Relaxed structures from a DFT study of self-trapped holes (a peroxide at charge +2) in amorphous In2O3

They can include metastable forms and reference structures, such as a clean host or a free molecule. Learned potentials proposed many of the starting structures, and made any amorphous part.

A periodic cell (72 In and 108 O atoms, charge +1, net moment 1 μB), relaxed in HSE06:
180
Lattice="13.4625 0 0 0 13.4625 0 0 0 13.4625" pbc="T T T"
O 3.935 8.3 0.039
In 4.837 3.178 0.114
In 0.83 2.861 0.232
In 7.283 0.36 0.271
O 11.643 6.838 0.263
O 12.367 9.506 0.258
O 7.232 7.155 0.387
O 3.127 11.305 0.356
O 9.446 4.77 0.516
O 5.436 1.149 0.705
O 1.025 7.152 0.693
In 4.856 10.204 0.719
In 12.49 0.085 0.815
In 5.307 6.585 0.85
In 8.133 10.763 0.761
O 11.004 1.656 1.03
O 12.752 4.117 0.972
O 0.294 11.88 1.058
O 6.268 4.414 1.218
In 10.707 8.417 1.215
O 8.309 1.849 1.444
O 2.888 3.264 1.538
O 3.034 0.257 1.552
In 8.179 5.849 1.732
O 3.418 6.219 1.668
O 5.933 11.766 1.665
O 8.427 12.561 1.717
In 12.918 6.029 1.793
In 2.611 8.157 1.901
O 0.305 1.728 1.952
In 2.118 11.843 2.187
In 12.928 10.083 2.32
In 9.827 0.393 2.387
O 1.533 9.834 2.408
In 11.981 2.862 2.526
O 4.669 9.041 2.519
In 4.892 13.402 2.515
O 9.644 7.161 2.584
O 7.832 9.809 2.744
O 10.777 9.979 2.722
In 2.206 1.682 2.921
O 6.324 6.369 2.876
O 12.723 7.928 2.86
O 11.665 13.034 2.867
In 2.88 4.761 3.019
O 0.97 5.585 3.239
In 8.114 2.671 3.345
O 11.901 4.786 3.524
In 6.429 8.356 3.492
O 10.084 2.113 3.622
O 8.4 4.754 3.614
O 3.7 11.647 3.594
In 7.202 11.659 3.623
O 1.459 13.293 3.647
O 6.579 0.207 3.7
O 6.29 2.981 4.097
O 2.588 7.967 4.12
In 9.608 8.673 4.111
O 3.889 0.992 4.234
O 12.978 11.153 4.304
O 2.014 3.271 4.408
In 10.175 5.515 4.387
In 0.546 7.57 4.41
In 10.872 11.534 4.389
In 13.102 0.062 4.506
O 12.683 2.195 4.514
In 3.926 9.723 4.501
O 8.975 12.442 4.527
O 4.206 5.048 4.59
In 6.339 5.012 4.584
In 0.166 4.326 4.829
O 7.842 7.976 4.966
O 5.927 10.647 5.105
In 5.764 1.324 5.245
In 2.887 12.728 5.182
O 10.695 7.206 5.338
O 5.102 8.033 5.284
O 10.309 9.971 5.603
In 10.905 2.069 5.703
In 3.464 6.679 5.69
O 1.177 6.144 5.821
O 11.431 13.261 5.782
O 10.293 4.149 6.038
O 2.504 10.41 5.968
O 8.815 1.806 6.134
O 13.301 8.673 6.121
In 3.078 3.236 6.198
In 0.36 10.734 6.194
O 1.002 12.795 6.22
In 6.766 8.775 6.544
In 8.69 13.204 6.479
O 6.892 4.528 6.575
O 13.023 4.052 6.736
O 6.612 13.457 6.734
O 4.826 2.297 6.835
In 11.228 8.581 6.814
O 3.948 12.845 6.973
O 3.824 4.929 7.23
In 5.778 11.502 7.178
O 1.83 2.007 7.262
In 8.621 3.624 7.307
O 7.649 10.543 7.377
O 2.924 7.539 7.489
In 11.457 5.062 7.636
In 0.702 7.213 7.626
O 11.514 1.755 7.765
O 4.985 9.638 7.838
In 2.919 9.657 7.915
O 12.66 11.084 7.948
In 11.733 13.04 7.957
In 1.989 13.418 8.005
In 5.519 3.944 8.119
O 12.088 7.004 8.096
O 9.72 12.46 8.076
In 0.038 2.564 8.168
O 6.936 7.571 8.204
In 5.211 0.657 8.338
O 9.535 5.287 8.39
O 10.122 8.825 8.575
O 1.152 8.915 8.774
O 0.099 0.317 8.873
O 1.145 5.584 8.908
In 9.055 10.584 8.945
In 3.124 5.973 8.976
O 2.206 11.432 8.986
O 8.822 2.548 9.125
O 12.172 3.959 9.333
O 5.636 12.227 9.255
O 5.92 2.231 9.353
In 8.154 6.412 9.397
O 3.383 0.7 9.453
O 6.873 4.736 9.573
In 5.782 8.623 9.605
In 0.212 10.43 9.759
In 10.726 2.572 9.864
O 4.026 4.275 9.905
In 11.197 7.647 9.944
O 0.956 2.687 10.127
O 4.274 7.165 10.206
In 3.708 12.067 10.327
In 2.997 2.525 10.436
O 7.511 9.759 10.36
O 11.281 0.726 10.577
In 7.431 2.762 10.637
In 0.264 4.795 10.589
O 4.453 9.98 10.729
O 10.022 11.305 10.69
In 13.431 0.418 10.925
O 12.252 9.117 10.928
O 6.775 7.117 10.96
In 5.526 5.384 11.108
O 9.523 6.983 11.096
O 12.337 6.277 11.201
In 6.464 11.293 11.291
O 13.105 11.765 11.294
O 1.724 6.939 11.505
In 3.152 8.502 11.508
O 2.169 12.908 11.645
In 9.763 13.157 11.62
O 10.36 3.637 11.671
O 1.379 9.593 11.732
O 5.03 12.615 11.91
O 8.475 1.424 12.093
O 6.372 3.664 12.154
In 7.93 8.311 12.183
In 11.348 10.636 12.193
O 1.338 4.283 12.329
O 3.439 2.148 12.397
In 10.648 5.57 12.382
In 13.418 7.947 12.405
O 7.933 12.265 12.488
In 1.257 11.36 12.717
O 0.082 1.144 12.794
O 4.367 5.313 12.845
In 3.648 0.155 13.033
O 6.593 9.893 13.033
In 2.373 5.851 13.148
O 10.962 12.466 13.216
O 9.452 9.397 13.262
In 9.557 2.777 13.401

A periodic cell (72 In and 108 O atoms), relaxed in r2SCAN:
180
Lattice="13.4625 0 0 0 13.4625 0 0 0 13.4625" pbc="T T T"
In 5.367 3.23 0.099
O 3.992 8.31 0.065
O 11.7 6.818 0.215
In 0.763 2.891 0.306
O 7.282 7.081 0.306
O 12.441 9.487 0.281
O 3.074 11.204 0.443
In 7.059 13.455 0.409
O 9.554 4.633 0.569
O 1.073 7.117 0.686
In 4.899 10.262 0.707
In 12.443 0.096 0.848
O 5.415 1.19 0.847
In 8.338 10.639 0.808
O 12.634 4.131 0.888
In 5.326 6.704 0.877
O 10.915 1.627 0.951
O 0.269 11.889 1.112
O 8.223 1.597 1.227
In 10.799 8.342 1.263
O 6.624 4.111 1.513
O 2.954 0.276 1.584
O 2.557 3.278 1.567
O 5.877 11.915 1.625
In 8.142 5.745 1.66
O 3.426 6.212 1.667
In 12.927 6.009 1.772
In 2.607 8.18 1.897
O 8.445 12.392 1.859
O 0.121 1.7 2.001
In 2.1 11.834 2.243
In 12.9 10.138 2.336
In 9.721 0.438 2.39
In 11.784 2.893 2.467
O 4.647 9.117 2.53
O 1.503 9.824 2.537
In 4.79 0.016 2.644
O 9.624 7.117 2.558
O 10.717 10 2.692
In 7.805 2.847 2.842
O 6.26 6.446 2.824
O 12.665 7.944 2.821
O 7.814 9.773 2.772
In 2.061 1.697 2.946
O 11.563 13.049 2.905
In 2.828 4.761 3.013
O 0.932 5.628 3.246
O 9.855 2.243 3.492
O 11.87 4.803 3.478
In 6.394 8.371 3.533
O 8.333 4.805 3.632
In 7.193 11.652 3.635
O 6.543 0.184 3.732
O 3.698 11.705 3.656
O 1.409 13.298 3.698
O 6.253 2.973 4.137
O 2.592 7.949 4.12
In 9.584 8.65 4.092
In 10.123 5.512 4.35
O 12.929 11.177 4.325
O 3.845 1.078 4.353
O 1.928 3.279 4.419
In 0.52 7.598 4.385
In 10.806 11.538 4.401
In 13.024 0.079 4.527
O 12.55 2.203 4.5
In 6.315 5.025 4.513
In 3.885 9.732 4.527
O 4.162 4.989 4.595
O 8.914 12.418 4.615
In 0.096 4.323 4.805
O 7.839 7.93 4.986
O 5.924 10.615 5.133
In 2.857 12.79 5.25
In 5.897 1.354 5.313
O 10.731 7.193 5.299
O 5.076 8.025 5.31
In 10.771 2.041 5.638
O 10.268 9.948 5.618
In 3.44 6.647 5.706
O 1.164 6.167 5.808
O 11.358 13.242 5.825
O 10.311 4.143 6.006
O 2.482 10.435 5.998
In 3.134 3.198 6.124
O 13.279 8.689 6.115
O 8.746 1.766 6.166
In 0.32 10.752 6.225
O 0.968 12.804 6.281
O 6.861 4.601 6.535
In 6.767 8.802 6.535
In 8.696 13.163 6.563
O 13.094 4.065 6.75
In 11.201 8.544 6.817
O 6.613 13.45 6.823
O 4.873 2.304 6.882
O 3.953 12.824 7.048
O 1.897 1.963 7.237
In 8.592 3.677 7.225
O 3.78 4.933 7.238
In 5.771 11.514 7.235
O 7.663 10.576 7.399
O 2.931 7.562 7.503
In 11.493 5.019 7.63
In 0.705 7.209 7.614
O 11.535 1.767 7.728
In 2.908 9.675 7.944
O 4.982 9.662 7.886
O 12.635 11.092 8.004
In 11.727 13.07 8.047
In 0.099 2.541 8.144
In 5.512 4.004 8.103
O 12.099 6.986 8.091
In 2.027 13.4 8.069
O 6.95 7.598 8.186
O 9.713 12.468 8.191
In 5.223 0.682 8.395
O 9.575 5.293 8.351
O 10.08 8.742 8.597
O 1.132 8.916 8.778
O 0.141 0.333 8.891
O 1.16 5.588 8.911
O 8.852 2.51 8.965
In 3.133 6.027 9.019
In 9.086 10.555 8.972
O 2.241 11.427 9.091
O 12.232 3.91 9.333
In 8.221 6.453 9.348
O 5.819 2.293 9.445
O 5.675 12.248 9.367
O 3.411 0.688 9.539
O 6.935 4.764 9.475
In 5.824 8.65 9.618
In 10.74 2.511 9.782
In 0.229 10.437 9.799
O 4.086 4.381 9.952
In 11.242 7.599 9.964
O 1.066 2.66 10.125
O 4.316 7.238 10.217
O 7.569 9.745 10.388
O 11.345 0.648 10.478
In 3.131 2.58 10.483
In 7.526 2.743 10.51
In 3.762 12.098 10.452
In 0.324 4.74 10.592
O 10.087 11.246 10.706
In 0.036 0.46 10.946
O 6.837 7.137 10.915
O 12.296 9.085 10.942
O 4.545 10.035 10.85
In 5.658 5.396 11.108
O 9.575 6.929 11.116
O 12.403 6.229 11.202
In 6.513 11.271 11.345
O 13.155 11.787 11.34
O 1.833 6.887 11.523
In 3.2 8.516 11.542
O 10.333 3.599 11.573
In 9.795 13.123 11.592
O 1.416 9.589 11.744
O 8.535 1.351 11.835
O 2.24 12.965 11.752
O 6.731 3.779 12.078
O 5.12 12.607 12.137
In 8.023 8.272 12.167
In 11.391 10.595 12.23
O 1.407 4.225 12.33
O 3.808 2.294 12.392
In 10.723 5.463 12.408
In 0.015 7.899 12.406
O 8.024 12.174 12.553
O 0.103 1.149 12.831
In 1.277 11.371 12.765
O 4.569 5.283 12.922
In 3.697 0.338 13.098
O 6.688 9.859 13.118
In 2.485 5.76 13.166
O 9.582 9.316 13.238
O 10.961 12.424 13.234
In 9.434 2.681 13.251
